Relaxed point defects in ZrNbC2 (R-3m)

Each is one defect in a periodic cell, named by the atoms that it adds and removes. Nearby atoms may have rearranged, and its site needn't be the most stable one. Unless it was free, the lattice is the bulk crystal's, which may come from another functional.

Cl in place of one C atom (C29ClNb15Zr15), relaxed in r2SCAN:
60
Lattice="-4.8603 8.4183 0 8.1005 -0.9354 -5.3127 -8.1005 -0.9354 -5.3127" pbc="T T T"
Zr -4.855 6.548 -10.584
C 0.01 1.893 -9.277
C -1.59 4.675 -9.277
C -1.611 -0.935 -9.216
C 1.622 -0.935 -9.219
C -3.233 1.875 -9.236
C -4.858 4.681 -9.218
Nb -0.001 0.261 -8.073
Nb -6.699 5.481 -8.077
Nb -3.009 5.489 -8.074
Nb -3.229 -0.016 -7.982
Nb -4.856 2.84 -7.975
Nb -1.632 2.797 -7.963
Nb 1.635 2.846 -7.933
C -4.857 0.938 -6.692
C -1.597 0.941 -6.695
C 1.604 0.934 -6.693
C 0.013 3.748 -6.699
C -6.466 3.759 -6.71
C -3.242 3.75 -6.706
C -8.08 6.548 -6.711
Cl -4.856 6.548 -6.731
C -1.636 6.534 -6.697
Zr 4.868 -0.924 -5.352
Zr -6.475 1.866 -5.354
Zr -4.861 -0.931 -5.349
Zr -3.232 1.873 -5.32
Zr 0.008 1.878 -5.311
Zr 3.251 1.888 -5.309
Zr -8.1 4.678 -5.311
Zr -1.61 4.674 -5.311
Zr 1.624 4.66 -5.327
Zr -1.726 -0.864 -5.171
Zr 1.735 -0.86 -5.177
Zr -4.851 4.551 -5.162
C -0.025 5.599 -3.954
C -3.26 0.013 -3.911
C 0.003 0.001 -3.921
C 3.268 0.019 -3.912
C -4.855 2.782 -3.907
C -1.624 2.797 -3.919
C 1.625 2.805 -3.918
C -6.463 5.624 -3.931
C -3.246 5.619 -3.931
Nb -4.87 0.929 -2.672
Nb -0.013 3.701 -2.665
Nb -1.595 0.964 -2.64
Nb 1.621 0.962 -2.644
Nb -3.216 3.731 -2.631
Nb -8.055 6.54 -2.632
Nb -1.658 6.535 -2.635
Nb -4.864 6.553 -2.639
C -3.234 1.872 -1.379
C 0.004 1.872 -1.382
C -4.857 4.679 -1.376
C -1.629 4.674 -1.392
C -6.477 7.487 -1.381
C -3.233 7.486 -1.38
Zr -1.63 2.817 -0.035
Zr -3.246 5.594 -0.024
